Relaxed structures: Pnma SrZrO3(001) on F-43m AlAs(110)

1 cell of SrZrO3(001) on 2 of AlAs(110), with [100] along [001]; the film is strained by −2.3% and −2.7% in the plane and +2.0% along its normal. The learned potential PET-MAD placed the film on the substrate, for up to three pairs of terminations. DFT then relaxed up to 6 Å on each side of the interface, with the rest of the substrate held and the rest of the film rigid, and the same atoms of each slab alone.

The strained slab of Pnma SrZrO3(001) alone (42 O, 14 Sr and 14 Zr atoms), relaxed in r2SCAN+rVV10:
70
Lattice="0 5.6672 0 -8.0146 0 0 0 0 33.6" pbc="T T F"
O -7.964 0.731 7.029
O -4.044 0.73 7.027
O -1.996 2.918 7.418
Sr -1.996 5.35 7.835
O -6.003 2.819 7.94
Sr -6.004 5.323 7.943
Zr -3.936 2.414 7.956
Zr -0.056 2.414 7.958
O -3.803 4.212 9.262
O -0.191 4.214 9.26
O -3.678 1.496 9.695
O -0.311 1.498 9.698
O -6.004 0.021 10.405
Sr -6.001 2.537 10.884
Sr -1.996 2.8 10.926
Zr -7.997 5.456 10.892
Zr -4.01 5.457 10.89
O -1.997 5.386 11.351
O -7.649 3.885 12.196
O -4.357 3.894 12.203
O -7.677 1.036 12.569
O -4.337 1.048 12.559
O -1.996 2.547 13.374
Sr -6.002 5.346 13.831
Zr -4 2.649 13.85
Zr -8.008 2.65 13.851
Sr -1.998 5.623 13.87
O -6.005 2.746 14.326
O -3.663 4.25 15.143
O -0.325 4.262 15.133
O -3.67 1.419 15.509
O -0.322 1.43 15.518
O -6.005 5.574 16.323
Sr -6.001 2.513 16.818
Sr -1.998 2.788 16.779
Zr -8.008 5.484 16.799
Zr -4.001 5.483 16.799
O -1.996 5.389 17.275
O -7.681 3.87 18.08
O -4.334 3.882 18.091
O -7.677 1.036 18.465
O -4.337 1.048 18.455
O -1.996 2.547 19.27
Zr -4 2.649 19.747
Zr -8.008 2.65 19.747
Sr -6.002 5.346 19.727
Sr -1.998 5.623 19.767
O -6.005 2.746 20.222
O -3.663 4.25 21.039
O -0.325 4.262 21.029
O -3.67 1.419 21.405
O -0.322 1.43 21.414
O -6.002 5.566 22.251
Sr -6.004 2.507 22.665
Sr -1.999 2.773 22.707
Zr -8.014 5.516 22.712
Zr -3.992 5.514 22.714
O -1.995 5.294 23.18
O -7.709 3.789 23.895
O -4.302 3.79 23.899
O -7.797 1.065 24.354
O -4.203 1.068 24.353
Zr -7.945 2.875 25.638
Zr -4.058 2.875 25.64
Sr -1.993 5.627 25.65
O -1.993 2.46 25.653
Sr -6.001 5.603 25.765
O -6 2.386 26.174
O -3.946 4.558 26.576
O -0.035 4.56 26.573

The interface (18 Al, 18 As, 42 O, 14 Sr and 14 Zr atoms), relaxed in r2SCAN+rVV10:
106
Lattice="0 5.6672 0 -8.0146 0 0 0 0 51.2" pbc="T T F"
As -6.015 4.08 6.851
As -2.008 4.08 6.851
Al -4.011 5.238 7.53
Al -0.003 5.238 7.53
Al -6.01 2.849 8.973
Al -2.003 2.849 8.973
As -4.008 1.425 9.086
As -0.001 1.425 9.086
As -6.01 4.222 11.049
As -2.003 4.222 11.049
Al -8.013 5.653 11.089
Al -4.006 5.653 11.089
As -4.007 1.417 13.072
As 0 1.417 13.072
Al -6.011 2.834 13.072
Al -2.004 2.834 13.072
Al -4.007 0 15.075
Al 0 0 15.075
As -6.011 4.25 15.075
As -2.004 4.25 15.075
As -4.007 1.417 17.079
As 0 1.417 17.079
Al -6.011 2.834 17.079
Al -2.004 2.834 17.079
As -6.008 4.242 19.089
As -2.002 4.246 19.09
Al -8.011 5.658 19.066
Al -4.007 5.659 19.066
As -8.011 1.418 21.052
As -4.004 1.417 21.054
Al -6.007 2.834 21.105
Al -2 2.825 21.095
Al -8.014 5.639 23.007
Al -3.984 5.637 23.009
As -1.995 4.107 23.18
As -6.005 4.154 23.165
O -3.95 0.939 24.488
O -0.015 0.939 24.487
Zr -7.981 2.678 25.583
Zr -3.981 2.677 25.587
Sr -5.986 0.039 25.823
Sr -1.978 5.648 25.826
O -5.982 2.503 25.905
O -1.974 2.556 26.067
O -7.858 4.365 26.782
O -4.111 4.366 26.78
O -7.895 1.499 27.344
O -4.066 1.5 27.348
O -1.976 5.425 28.252
Sr -1.972 2.581 28.549
Sr -5.981 2.757 28.481
Zr -8.01 5.501 28.581
Zr -3.955 5.499 28.584
O -5.983 5.415 28.88
O -3.719 3.867 29.858
O -0.231 3.877 29.866
O -3.648 1.025 30.235
O -0.308 1.037 30.225
O -5.982 2.535 31.04
Zr -7.986 2.637 31.516
Zr -3.979 2.639 31.517
Sr -1.974 5.334 31.497
Sr -5.984 5.611 31.536
O -1.976 2.735 31.992
O -7.649 4.239 32.808
O -4.311 4.25 32.798
O -7.656 1.408 33.174
O -4.308 1.418 33.184
O -1.977 5.562 33.989
Sr -5.984 2.777 34.445
Sr -1.972 2.501 34.484
Zr -7.987 5.471 34.465
Zr -3.979 5.472 34.465
O -5.982 5.377 34.941
O -3.652 3.858 35.746
O -0.305 3.871 35.756
O -3.648 1.025 36.131
O -0.308 1.037 36.121
O -5.982 2.535 36.936
Zr -7.986 2.637 37.412
Zr -3.979 2.639 37.413
Sr -1.974 5.334 37.393
Sr -5.984 5.611 37.432
O -1.976 2.735 37.888
O -7.649 4.239 38.705
O -4.311 4.25 38.695
O -7.656 1.408 39.071
O -4.308 1.418 39.08
O -1.979 5.454 39.882
Sr -1.939 2.589 40.341
Sr -5.985 2.745 40.395
Zr -7.99 5.45 40.362
Zr -3.972 5.518 40.374
O -5.982 5.419 40.815
O -3.745 3.763 41.536
O -0.389 1.272 41.744
O -0.207 4.042 41.885
O -3.684 1 42.087
O -5.98 2.559 43.154
Zr -0.03 2.339 43.347
Zr -3.922 2.837 43.281
Sr -5.965 5.472 43.283
Sr -1.938 5.386 43.421
O -1.956 2.718 43.832
O -4.07 4.504 44.267
O -7.912 0.683 44.361

The strained slab of Pnma SrZrO3(001) alone (42 O, 14 Sr and 14 Zr atoms), relaxed in r2SCAN+rVV10:
70
Lattice="0 5.6672 0 -8.0146 0 0 0 0 33.6" pbc="T T F"
O -3.936 0.718 6.969
O -0.011 0.717 6.967
O -5.98 2.913 7.358
Sr -5.98 5.343 7.793
Zr -7.919 2.403 7.893
Zr -4.041 2.403 7.895
O -1.973 2.806 7.878
Sr -1.974 5.312 7.88
O -7.793 4.196 9.208
O -4.169 4.198 9.206
O -7.653 1.481 9.629
O -4.304 1.482 9.633
O -1.973 0.02 10.342
Sr -1.971 2.532 10.821
Zr -7.995 5.449 10.831
Zr -3.965 5.448 10.833
Sr -5.98 2.791 10.864
O -5.981 5.374 11.289
O -3.615 3.879 12.137
O -0.33 3.888 12.144
O -3.647 1.03 12.509
O -0.306 1.042 12.499
O -5.98 2.54 13.313
Zr -7.984 2.642 13.79
Zr -3.977 2.643 13.79
Sr -1.972 5.339 13.771
Sr -5.982 5.616 13.81
O -1.974 2.739 14.265
O -7.647 4.244 15.082
O -4.309 4.255 15.072
O -7.654 1.412 15.448
O -4.306 1.423 15.457
O -1.975 5.567 16.263
Sr -5.982 2.782 16.719
Zr -7.985 5.476 16.738
Zr -3.977 5.477 16.738
Sr -1.971 2.506 16.758
O -5.98 5.382 17.215
O -3.651 3.863 18.02
O -0.303 3.875 18.03
O -3.647 1.03 18.405
O -0.306 1.042 18.395
O -5.98 2.54 19.21
Zr -7.984 2.642 19.686
Zr -3.977 2.643 19.687
Sr -1.972 5.339 19.667
Sr -5.982 5.616 19.706
O -1.974 2.739 20.162
O -7.647 4.244 20.979
O -4.309 4.255 20.969
O -7.654 1.412 21.345
O -4.306 1.423 21.354
O -1.978 5.459 22.156
Sr -1.937 2.594 22.615
Zr -7.988 5.455 22.636
Zr -3.97 5.523 22.648
Sr -5.983 2.749 22.669
O -5.98 5.424 23.088
O -3.744 3.768 23.81
O -0.387 1.277 24.018
O -0.205 4.047 24.159
O -3.683 1.005 24.361
O -5.978 2.563 25.428
Zr -0.028 2.344 25.621
Zr -3.92 2.842 25.555
Sr -5.963 5.477 25.557
Sr -1.936 5.391 25.695
O -1.954 2.723 26.106
O -4.068 4.509 26.54
O -7.91 0.688 26.635
